Relaxed surfaces of SmVO3 (Pnma)

Miller indices refer to the conventional cell with roughly a = 5.7 Å, b = 7.6 Å, c = 5.4 Å. A slab's termination, or an adsorbate's site, needn't be the most stable one. Unless it was free, the lattice is the bulk crystal's, which may come from another functional.

A (100) slab with OH added as an adsorbate (1 H, 49 O, 16 Sm and 16 V atoms, net moment 1 μB), relaxed in r2SCAN+U with the first 24 atoms held:
82
Lattice="7.6323 0 0 0 10.7454 0 0 0 26.2215" pbc="T T F"
O 3.969 0.922 6.7
O 7.472 0.922 6.699
O 3.969 6.296 6.699
O 7.472 6.295 6.699
Sm 1.903 0.078 7.376
O 5.721 3.165 7.369
Sm 1.905 5.451 7.375
O 5.721 8.538 7.371
V 3.909 2.545 7.612
V 7.531 2.546 7.612
V 3.909 7.92 7.613
V 7.532 7.918 7.612
O 1.905 2.302 7.72
O 1.904 7.676 7.72
Sm 5.721 0.006 7.91
Sm 5.72 5.378 7.909
O 0.374 4.268 8.701
O 3.435 4.268 8.7
O 0.374 9.64 8.703
O 3.435 9.64 8.702
O 4.195 1.657 9.373
O 7.247 1.656 9.373
O 4.194 7.029 9.373
O 7.248 7.029 9.373
Sm 1.905 2.852 10.042
Sm 1.903 8.223 10.043
O 5.721 4.883 10.25
O 5.72 10.261 10.258
V 3.821 0.028 10.426
V 7.617 0.03 10.425
V 3.826 5.4 10.431
V 7.617 5.401 10.432
O 1.904 0.547 10.528
O 1.905 5.919 10.539
Sm 5.718 2.646 10.845
Sm 5.725 8.013 10.842
O 3.43 9.195 11.546
O 0.38 3.823 11.557
O 3.43 3.822 11.558
O 0.378 9.203 11.557
O 4.181 1.135 12.174
O 7.259 1.132 12.173
O 4.205 6.495 12.175
O 7.245 6.506 12.183
Sm 1.906 5.326 12.883
Sm 1.891 10.708 12.882
O 5.723 3.23 13.171
O 5.722 8.612 13.163
V 0.007 2.713 13.301
V 3.807 2.717 13.313
V 0.004 8.101 13.304
V 3.803 8.085 13.277
O 1.905 2.202 13.486
O 1.904 7.57 13.452
Sm 5.711 0.156 13.651
Sm 5.729 5.525 13.706
O 0.356 4.359 14.344
O 3.411 9.714 14.334
O 3.441 4.35 14.358
O 0.403 9.717 14.406
O 7.256 1.526 15.01
O 4.197 1.576 15.05
O 4.183 6.964 15.001
O 7.263 6.993 15.034
Sm 1.925 2.678 15.822
Sm 1.918 8.083 15.763
O 5.689 10.253 15.88
O 5.735 5.032 16.068
V 3.739 5.204 16.136
V 0.112 5.254 16.114
V 3.697 10.607 16.087
V 7.629 10.647 16.205
O 1.866 0.462 16.35
O 1.929 5.88 16.334
Sm 5.657 8.088 16.343
Sm 5.787 2.703 16.459
O 3.666 3.595 17.037
O 0.227 3.663 17.018
O 3.629 8.976 17.014
O 0.139 9.099 16.991
O 6.943 1.024 17.681
H 7.63 1.368 18.261

A (100) slab with OH added as an adsorbate (1 H, 49 O, 16 Sm and 16 V atoms, net moment 1 μB), relaxed in r2SCAN+U with the first 24 atoms held:
82
Lattice="7.6323 0 0 0 10.7454 0 0 0 26.2215" pbc="T T F"
O 3.969 0.922 6.7
O 7.472 0.922 6.699
O 3.969 6.296 6.699
O 7.472 6.295 6.699
Sm 1.903 0.078 7.376
O 5.721 3.165 7.369
Sm 1.905 5.451 7.375
O 5.721 8.538 7.371
V 3.909 2.545 7.612
V 7.531 2.546 7.612
V 3.909 7.92 7.613
V 7.532 7.918 7.612
O 1.905 2.302 7.72
O 1.904 7.676 7.72
Sm 5.721 0.006 7.91
Sm 5.72 5.378 7.909
O 0.374 4.268 8.701
O 3.435 4.268 8.7
O 0.374 9.64 8.703
O 3.435 9.64 8.702
O 4.195 1.657 9.373
O 7.247 1.656 9.373
O 4.194 7.029 9.373
O 7.248 7.029 9.373
Sm 1.906 2.854 10.041
Sm 1.904 8.222 10.042
O 5.72 4.883 10.25
O 5.72 10.262 10.255
V 3.824 0.027 10.431
V 7.617 0.031 10.418
V 3.825 5.4 10.432
V 7.615 5.401 10.432
O 1.905 0.547 10.524
O 1.906 5.919 10.54
Sm 5.721 2.646 10.847
Sm 5.725 8.016 10.841
O 0.376 9.203 11.547
O 0.383 3.827 11.554
O 3.433 3.819 11.56
O 3.421 9.197 11.558
O 4.186 1.123 12.184
O 7.279 1.13 12.171
O 4.2 6.5 12.183
O 7.24 6.508 12.176
Sm 1.905 5.329 12.887
Sm 1.872 10.71 12.864
O 5.715 8.623 13.15
O 5.725 3.225 13.165
V 0.013 2.721 13.306
V 3.81 2.708 13.313
V 0 8.107 13.291
V 3.804 8.069 13.288
O 1.913 2.194 13.49
O 1.901 7.575 13.454
Sm 5.745 0.17 13.669
Sm 5.734 5.523 13.711
O 0.365 4.361 14.343
O 3.447 4.344 14.356
O 0.396 9.72 14.39
O 3.399 9.708 14.372
O 7.256 1.576 14.999
O 4.203 6.969 15.01
O 7.271 6.974 15.007
O 4.194 1.534 15.07
Sm 1.94 2.683 15.824
Sm 1.825 8.055 15.791
O 5.636 10.214 15.87
V 3.654 10.525 16.035
O 5.749 5.022 16.069
V 0.111 5.228 16.121
V 3.75 5.212 16.128
V 7.602 10.662 16.211
O 1.931 5.856 16.326
O 2.016 0.463 16.362
Sm 5.763 8.073 16.38
Sm 5.791 2.686 16.475
O 3.673 3.603 17.031
O 0.239 3.653 17.031
O 0.149 8.942 17.015
O 3.638 9.057 17.004
O 6.913 1.025 17.711
H 7.568 1.341 18.341

A (100) slab with O added as an adsorbate (49 O, 16 Sm and 16 V atoms, net moment 2 μB), relaxed in r2SCAN+U with the first 24 atoms held:
81
Lattice="7.6323 0 0 0 10.7454 0 0 0 26.2215" pbc="T T F"
O 3.969 0.922 6.7
O 7.472 0.922 6.699
O 3.969 6.296 6.699
O 7.472 6.295 6.699
Sm 1.903 0.078 7.376
O 5.721 3.165 7.369
Sm 1.905 5.451 7.375
O 5.721 8.538 7.371
V 3.909 2.545 7.612
V 7.531 2.546 7.612
V 3.909 7.92 7.613
V 7.532 7.918 7.612
O 1.905 2.302 7.72
O 1.904 7.676 7.72
Sm 5.721 0.006 7.91
Sm 5.72 5.378 7.909
O 0.374 4.268 8.701
O 3.435 4.268 8.7
O 0.374 9.64 8.703
O 3.435 9.64 8.702
O 4.195 1.657 9.373
O 7.247 1.656 9.373
O 4.194 7.029 9.373
O 7.248 7.029 9.373
Sm 1.907 2.855 10.041
Sm 1.904 8.221 10.042
O 5.721 4.881 10.25
O 5.72 10.264 10.258
V 3.821 0.029 10.431
V 7.62 0.032 10.421
V 3.827 5.398 10.432
V 7.616 5.399 10.434
O 1.905 0.552 10.532
O 1.906 5.914 10.538
Sm 5.717 2.644 10.849
Sm 5.724 8.015 10.836
O 0.373 9.201 11.543
O 3.426 9.197 11.546
O 0.383 3.821 11.564
O 3.435 3.817 11.564
O 4.193 1.136 12.184
O 7.27 1.143 12.174
O 4.201 6.494 12.175
O 7.241 6.5 12.177
Sm 1.911 5.33 12.883
Sm 1.877 10.706 12.884
O 5.716 8.611 13.148
O 5.728 3.233 13.181
V 0.012 2.718 13.309
V 3.814 2.711 13.325
V 0.004 8.111 13.292
V 3.804 8.085 13.274
O 1.909 2.203 13.506
O 1.904 7.573 13.451
Sm 5.747 0.15 13.654
Sm 5.733 5.531 13.703
O 0.365 4.368 14.35
O 3.406 9.72 14.335
O 3.441 4.352 14.367
O 0.372 9.716 14.365
O 7.253 1.547 15.031
O 4.198 6.975 14.995
O 7.269 7.01 15.03
O 4.196 1.575 15.08
Sm 1.929 2.696 15.838
Sm 1.891 8.13 15.752
O 5.709 10.237 15.861
O 5.741 5.059 16.075
V 3.74 5.228 16.132
V 0.124 5.28 16.112
V 3.718 10.602 16.073
O 1.819 0.417 16.306
O 1.935 5.917 16.331
Sm 5.68 8.081 16.342
V 7.616 0.014 16.354
Sm 5.808 2.734 16.489
O 3.672 3.613 17.034
O 0.234 3.692 17.009
O 3.638 8.996 17.005
O 0.14 9.14 17.006
O 7.017 0.969 17.57

A (100) slab with O added as an adsorbate (49 O, 16 Sm and 16 V atoms, net moment 2 μB), relaxed in r2SCAN+U with the first 24 atoms held:
81
Lattice="7.6323 0 0 0 10.7454 0 0 0 26.2215" pbc="T T F"
O 3.969 0.922 6.7
O 7.472 0.922 6.699
O 3.969 6.296 6.699
O 7.472 6.295 6.699
Sm 1.903 0.078 7.376
O 5.721 3.165 7.369
Sm 1.905 5.451 7.375
O 5.721 8.538 7.371
V 3.909 2.545 7.612
V 7.531 2.546 7.612
V 3.909 7.92 7.613
V 7.532 7.918 7.612
O 1.905 2.302 7.72
O 1.904 7.676 7.72
Sm 5.721 0.006 7.91
Sm 5.72 5.378 7.909
O 0.374 4.268 8.701
O 3.435 4.268 8.7
O 0.374 9.64 8.703
O 3.435 9.64 8.702
O 4.195 1.657 9.373
O 7.247 1.656 9.373
O 4.194 7.029 9.373
O 7.248 7.029 9.373
Sm 1.908 2.851 10.04
Sm 1.904 8.225 10.041
O 5.721 4.879 10.253
O 5.72 10.267 10.257
V 3.822 0.028 10.439
V 7.621 0.033 10.425
V 3.828 5.396 10.431
V 7.615 5.398 10.419
O 1.907 0.551 10.536
O 1.907 5.915 10.525
Sm 5.72 2.638 10.849
Sm 5.723 8.022 10.839
O 0.384 3.823 11.547
O 0.373 9.203 11.541
O 3.429 3.816 11.568
O 3.426 9.195 11.556
O 4.196 1.13 12.202
O 7.27 1.136 12.181
O 4.19 6.495 12.18
O 7.265 6.505 12.161
Sm 1.89 5.365 12.856
Sm 1.878 10.691 12.895
O 5.714 8.603 13.146
O 5.722 3.237 13.165
V 0.013 2.729 13.298
V 3.813 2.694 13.32
V 0.004 8.121 13.296
V 3.799 8.089 13.302
O 1.913 2.195 13.518
O 1.902 7.591 13.461
Sm 5.761 0.145 13.692
Sm 5.761 5.537 13.667
O 0.361 4.386 14.303
O 3.452 4.349 14.359
O 0.362 9.726 14.365
O 3.412 9.717 14.353
O 7.263 1.616 15.036
O 4.2 6.896 15.023
O 7.259 6.993 15.001
O 4.188 1.612 15.128
Sm 1.861 2.545 15.845
Sm 1.834 8.23 15.805
O 5.693 10.199 15.87
O 5.738 5.03 16.018
V 3.664 5.225 15.986
V 0.116 5.284 16.052
V 3.736 10.565 16.125
O 1.964 5.919 16.206
V 7.536 0.007 16.417
O 1.881 0.345 16.363
Sm 5.724 8.064 16.419
Sm 5.843 2.738 16.485
O 0.261 3.726 16.99
O 3.638 3.803 16.981
O 3.665 8.932 17.03
O 0.106 8.995 17.051
O 6.973 1.029 17.614

A (100) slab with O added as an adsorbate (49 O, 16 Sm and 16 V atoms), relaxed in r2SCAN+U with the first 24 atoms held:
81
Lattice="7.6323 0 0 0 10.7454 0 0 0 26.2215" pbc="T T F"
O 3.969 0.922 6.7
O 7.472 0.922 6.699
O 3.969 6.296 6.699
O 7.472 6.295 6.699
Sm 1.903 0.078 7.376
O 5.721 3.165 7.369
Sm 1.905 5.451 7.375
O 5.721 8.538 7.371
V 3.909 2.545 7.612
V 7.531 2.546 7.612
V 3.909 7.92 7.613
V 7.532 7.918 7.612
O 1.905 2.302 7.72
O 1.904 7.676 7.72
Sm 5.721 0.006 7.91
Sm 5.72 5.378 7.909
O 0.374 4.268 8.701
O 3.435 4.268 8.7
O 0.374 9.64 8.703
O 3.435 9.64 8.702
O 4.195 1.657 9.373
O 7.247 1.656 9.373
O 4.194 7.029 9.373
O 7.248 7.029 9.373
Sm 1.906 2.85 10.04
Sm 1.905 8.227 10.042
O 5.721 4.883 10.254
O 5.721 10.265 10.257
V 3.822 0.029 10.438
V 7.621 0.031 10.426
V 3.826 5.398 10.42
V 7.615 5.398 10.431
O 1.903 0.549 10.537
O 1.906 5.918 10.524
Sm 5.715 2.641 10.845
Sm 5.722 8.021 10.842
O 0.393 3.826 11.558
O 3.435 3.816 11.551
O 0.37 9.195 11.552
O 3.422 9.202 11.554
O 4.199 1.131 12.191
O 7.272 1.141 12.18
O 4.171 6.504 12.165
O 7.251 6.495 12.186
Sm 1.93 5.364 12.855
Sm 1.883 10.692 12.9
O 5.718 8.603 13.145
O 5.731 3.24 13.158
V 0.013 2.709 13.291
V 3.812 2.715 13.313
V 0.005 8.112 13.304
V 3.8 8.098 13.305
O 1.91 2.196 13.518
O 1.898 7.589 13.472
Sm 5.748 0.148 13.688
Sm 5.688 5.535 13.666
O 0.373 4.363 14.344
O 3.453 4.371 14.315
O 0.359 9.717 14.366
O 3.412 9.723 14.357
O 7.239 1.622 15.017
O 4.235 6.963 14.986
O 4.177 1.594 15.097
O 7.282 6.932 15.078
Sm 1.844 8.234 15.815
Sm 1.945 2.561 15.851
O 5.68 10.22 15.88
O 5.743 5 16
V 0.188 5.262 15.963
V 3.738 5.239 16.072
V 3.729 10.573 16.129
O 1.906 5.928 16.213
V 7.535 0.037 16.402
O 1.885 0.365 16.354
Sm 5.691 8.088 16.43
Sm 5.751 2.73 16.467
O 3.623 3.642 17.006
O 0.243 3.871 16.977
O 0.098 9.024 17.031
O 3.656 8.95 17.058
O 7 1.092 17.589

A (100) slab with O added as an adsorbate (49 O, 16 Sm and 16 V atoms), relaxed in r2SCAN+U with the first 24 atoms held:
81
Lattice="7.6323 0 0 0 10.7454 0 0 0 26.2215" pbc="T T F"
O 3.969 0.922 6.7
O 7.472 0.922 6.699
O 3.969 6.296 6.699
O 7.472 6.295 6.699
Sm 1.903 0.078 7.376
O 5.721 3.165 7.369
Sm 1.905 5.451 7.375
O 5.721 8.538 7.371
V 3.909 2.545 7.612
V 7.531 2.546 7.612
V 3.909 7.92 7.613
V 7.532 7.918 7.612
O 1.905 2.302 7.72
O 1.904 7.676 7.72
Sm 5.721 0.006 7.91
Sm 5.72 5.378 7.909
O 0.374 4.268 8.701
O 3.435 4.268 8.7
O 0.374 9.64 8.703
O 3.435 9.64 8.702
O 4.195 1.657 9.373
O 7.247 1.656 9.373
O 4.194 7.029 9.373
O 7.248 7.029 9.373
Sm 1.904 2.858 10.041
Sm 1.904 8.219 10.042
O 5.719 4.877 10.249
O 5.72 10.272 10.262
V 3.822 0.029 10.436
V 7.623 0.034 10.413
V 3.826 5.396 10.434
V 7.614 5.398 10.434
O 1.906 0.554 10.524
O 1.908 5.914 10.541
Sm 5.725 8.019 10.828
Sm 5.72 2.643 10.854
O 0.372 9.203 11.531
O 0.386 3.828 11.559
O 3.436 3.81 11.571
O 3.416 9.201 11.552
O 4.188 1.125 12.21
O 7.3 1.149 12.167
O 4.195 6.496 12.179
O 7.235 6.499 12.169
Sm 1.907 5.338 12.89
Sm 1.86 10.722 12.87
O 5.709 8.616 13.12
O 5.724 3.23 13.174
V 0.015 2.741 13.321
V 3.809 2.721 13.331
V 3.803 8.069 13.273
V 7.631 8.113 13.273
O 1.901 7.584 13.447
O 1.915 2.206 13.531
Sm 5.799 0.149 13.64
Sm 5.732 5.535 13.718
O 0.351 4.387 14.344
O 0.367 9.724 14.331
O 3.461 4.364 14.354
O 3.391 9.701 14.361
O 7.22 1.601 15.013
O 4.211 6.997 15.006
O 7.274 7.007 15.007
O 4.183 1.505 15.174
Sm 1.805 8.147 15.772
O 5.688 10.161 15.801
Sm 1.91 2.628 15.882
V 3.688 10.556 15.978
O 5.749 5.08 16.093
V 3.733 5.235 16.125
V 0.136 5.28 16.114
V 7.53 0.011 16.347
O 1.903 0.378 16.264
O 1.938 5.936 16.327
Sm 5.758 8.046 16.398
Sm 5.829 2.748 16.528
O 3.665 3.618 17.017
O 0.247 3.709 17.027
O 0.128 9.001 17.006
O 3.652 9.147 17.008
O 6.98 0.992 17.576

A (100) slab with O2H added as an adsorbate (1 H, 50 O, 16 Sm and 16 V atoms, net moment 1 μB), relaxed in r2SCAN+U with the first 24 atoms held:
83
Lattice="7.6323 0 0 0 10.7454 0 0 0 26.2215" pbc="T T F"
O 3.969 0.922 6.7
O 7.472 0.922 6.699
O 3.969 6.296 6.699
O 7.472 6.295 6.699
Sm 1.903 0.078 7.376
O 5.721 3.165 7.369
Sm 1.905 5.451 7.375
O 5.721 8.538 7.371
V 3.909 2.545 7.612
V 7.531 2.546 7.612
V 3.909 7.92 7.613
V 7.532 7.918 7.612
O 1.905 2.302 7.72
O 1.904 7.676 7.72
Sm 5.721 0.006 7.91
Sm 5.72 5.378 7.909
O 0.374 4.268 8.701
O 3.435 4.268 8.7
O 0.374 9.64 8.703
O 3.435 9.64 8.702
O 4.195 1.657 9.373
O 7.247 1.656 9.373
O 4.194 7.029 9.373
O 7.248 7.029 9.373
Sm 1.905 2.849 10.043
Sm 1.903 8.227 10.042
O 5.72 4.893 10.26
O 5.719 10.254 10.252
V 3.824 0.027 10.433
V 7.615 0.026 10.433
V 3.821 5.403 10.424
V 7.622 5.402 10.423
O 1.904 0.545 10.541
O 1.905 5.922 10.526
Sm 5.718 2.642 10.835
Sm 5.723 8.018 10.847
O 0.379 3.827 11.543
O 3.427 3.834 11.556
O 0.379 9.194 11.564
O 3.428 9.193 11.562
O 4.196 1.134 12.179
O 7.237 1.123 12.171
O 4.175 6.507 12.175
O 7.273 6.509 12.175
Sm 1.912 5.337 12.883
Sm 1.903 10.7 12.888
O 5.717 3.24 13.138
O 5.719 8.597 13.175
V 0.003 2.717 13.273
V 3.804 2.724 13.296
V 0.003 8.09 13.326
V 3.799 8.086 13.313
O 1.904 2.201 13.448
O 1.903 7.572 13.512
Sm 5.733 5.524 13.624
Sm 5.713 0.152 13.701
O 0.406 4.336 14.341
O 3.465 9.738 14.338
O 3.399 4.343 14.407
O 0.359 9.726 14.358
O 4.177 1.622 15.015
O 7.26 1.594 14.988
O 4.189 6.892 15.031
O 7.225 6.935 15.065
Sm 1.87 2.738 15.762
O 5.727 4.792 15.8
Sm 1.89 8.002 15.858
V 0.061 5.225 16.102
O 5.711 10.442 16.084
V 0.084 10.584 16.131
V 3.687 10.635 16.105
V 3.839 5.229 16.171
O 1.882 0.53 16.33
O 1.939 5.785 16.335
Sm 5.78 2.65 16.365
Sm 5.66 8.108 16.463
O 0.146 3.577 17.024
O 3.669 3.716 17.011
O 0.158 8.986 17.038
O 3.583 9.044 17.002
O 4.521 6.366 17.697
O 5.963 6.168 18.05
H 5.914 6.266 19.01

A (100) slab with O2H added as an adsorbate (1 H, 50 O, 16 Sm and 16 V atoms, net moment 1 μB), relaxed in r2SCAN+U with the first 24 atoms held:
83
Lattice="7.6323 0 0 0 10.7454 0 0 0 26.2215" pbc="T T F"
O 3.969 0.922 6.7
O 7.472 0.922 6.699
O 3.969 6.296 6.699
O 7.472 6.295 6.699
Sm 1.903 0.078 7.376
O 5.721 3.165 7.369
Sm 1.905 5.451 7.375
O 5.721 8.538 7.371
V 3.909 2.545 7.612
V 7.531 2.546 7.612
V 3.909 7.92 7.613
V 7.532 7.918 7.612
O 1.905 2.302 7.72
O 1.904 7.676 7.72
Sm 5.721 0.006 7.91
Sm 5.72 5.378 7.909
O 0.374 4.268 8.701
O 3.435 4.268 8.7
O 0.374 9.64 8.703
O 3.435 9.64 8.702
O 4.195 1.657 9.373
O 7.247 1.656 9.373
O 4.194 7.029 9.373
O 7.248 7.029 9.373
Sm 1.905 2.85 10.044
Sm 1.903 8.228 10.043
O 5.72 4.895 10.262
O 5.719 10.254 10.253
V 3.824 0.027 10.434
V 7.616 0.026 10.433
V 3.82 5.404 10.424
V 7.623 5.403 10.422
O 1.905 0.545 10.542
O 1.905 5.923 10.524
Sm 5.719 2.643 10.833
Sm 5.723 8.019 10.847
O 0.381 3.829 11.544
O 3.425 3.836 11.556
O 0.379 9.194 11.565
O 3.429 9.193 11.564
O 4.196 1.135 12.178
O 7.238 1.124 12.17
O 4.173 6.508 12.176
O 7.276 6.511 12.174
Sm 1.911 5.338 12.884
Sm 1.903 10.702 12.89
O 5.718 3.239 13.129
O 5.72 8.595 13.179
V 0.004 2.717 13.273
V 3.805 2.725 13.296
V 0.004 8.09 13.326
V 3.8 8.087 13.315
O 1.906 2.201 13.45
O 1.904 7.573 13.516
Sm 5.735 5.521 13.615
Sm 5.714 0.156 13.702
O 0.415 4.332 14.346
O 3.471 9.741 14.336
O 3.397 4.343 14.41
O 0.355 9.729 14.357
O 4.18 1.624 15.012
O 7.26 1.596 14.985
O 4.191 6.884 15.034
O 7.225 6.93 15.065
Sm 1.866 2.756 15.765
O 5.728 4.766 15.778
Sm 1.889 7.986 15.864
V 0.041 5.22 16.109
O 5.712 10.457 16.093
V 0.093 10.591 16.128
V 3.684 10.636 16.104
V 3.85 5.225 16.166
O 1.885 0.542 16.33
O 1.937 5.774 16.343
Sm 5.778 2.628 16.378
Sm 5.668 8.12 16.452
O 0.137 3.57 17.032
O 3.677 3.716 17.014
O 0.164 8.99 17.033
O 3.584 9.04 16.997
O 4.596 6.354 17.69
O 6.051 6.161 17.987
H 6.04 6.202 18.952

A (100) slab (48 O, 16 Sm and 16 V atoms), relaxed in r2SCAN+U with the first 24 atoms held:
80
Lattice="7.6323 0 0 0 10.7454 0 0 0 26.2215" pbc="T T F"
O 3.969 0.922 6.7
O 7.472 0.922 6.699
O 3.969 6.296 6.699
O 7.472 6.295 6.699
Sm 1.903 0.078 7.376
O 5.721 3.165 7.369
Sm 1.905 5.451 7.375
O 5.721 8.538 7.371
V 3.909 2.545 7.612
V 7.531 2.546 7.612
V 3.909 7.92 7.613
V 7.532 7.918 7.612
O 1.905 2.302 7.72
O 1.904 7.676 7.72
Sm 5.721 0.006 7.91
Sm 5.72 5.378 7.909
O 0.374 4.268 8.701
O 3.435 4.268 8.7
O 0.374 9.64 8.703
O 3.435 9.64 8.702
O 4.195 1.657 9.373
O 7.247 1.656 9.373
O 4.194 7.029 9.373
O 7.248 7.029 9.373
Sm 1.904 2.85 10.042
Sm 1.904 8.223 10.042
O 5.72 4.883 10.252
O 5.72 10.255 10.252
V 3.825 0.028 10.428
V 7.616 0.028 10.428
V 3.825 5.401 10.427
V 7.616 5.401 10.427
O 1.905 0.545 10.534
O 1.904 5.918 10.534
Sm 5.721 2.642 10.85
Sm 5.721 8.014 10.85
O 0.377 3.823 11.554
O 3.432 3.822 11.554
O 0.378 9.196 11.555
O 3.432 9.196 11.555
O 4.197 1.129 12.173
O 7.243 1.13 12.173
O 4.197 6.502 12.173
O 7.243 6.502 12.172
Sm 1.905 5.326 12.878
Sm 1.905 10.699 12.878
O 5.721 3.234 13.193
O 5.721 8.605 13.196
V 0.011 2.712 13.302
V 3.798 2.712 13.302
V 0.011 8.085 13.302
V 3.798 8.084 13.302
O 1.904 2.191 13.474
O 1.905 7.563 13.473
Sm 5.72 0.164 13.683
Sm 5.72 5.537 13.682
O 0.381 4.344 14.352
O 3.429 4.344 14.353
O 0.381 9.717 14.353
O 3.43 9.717 14.352
O 4.182 1.574 15.014
O 7.259 1.573 15.013
O 4.183 6.946 15.014
O 7.26 6.946 15.014
Sm 1.906 2.686 15.816
Sm 1.905 8.057 15.816
O 5.722 4.998 16.01
O 5.721 10.372 16.012
V 0.094 5.227 16.114
V 3.717 5.226 16.116
V 0.093 10.601 16.116
V 3.715 10.6 16.115
Sm 5.722 2.766 16.327
Sm 5.721 8.141 16.325
O 1.905 0.473 16.36
O 1.906 5.843 16.359
O 0.151 3.6 17.02
O 3.661 3.599 17.021
O 0.15 8.972 17.019
O 3.659 8.972 17.02
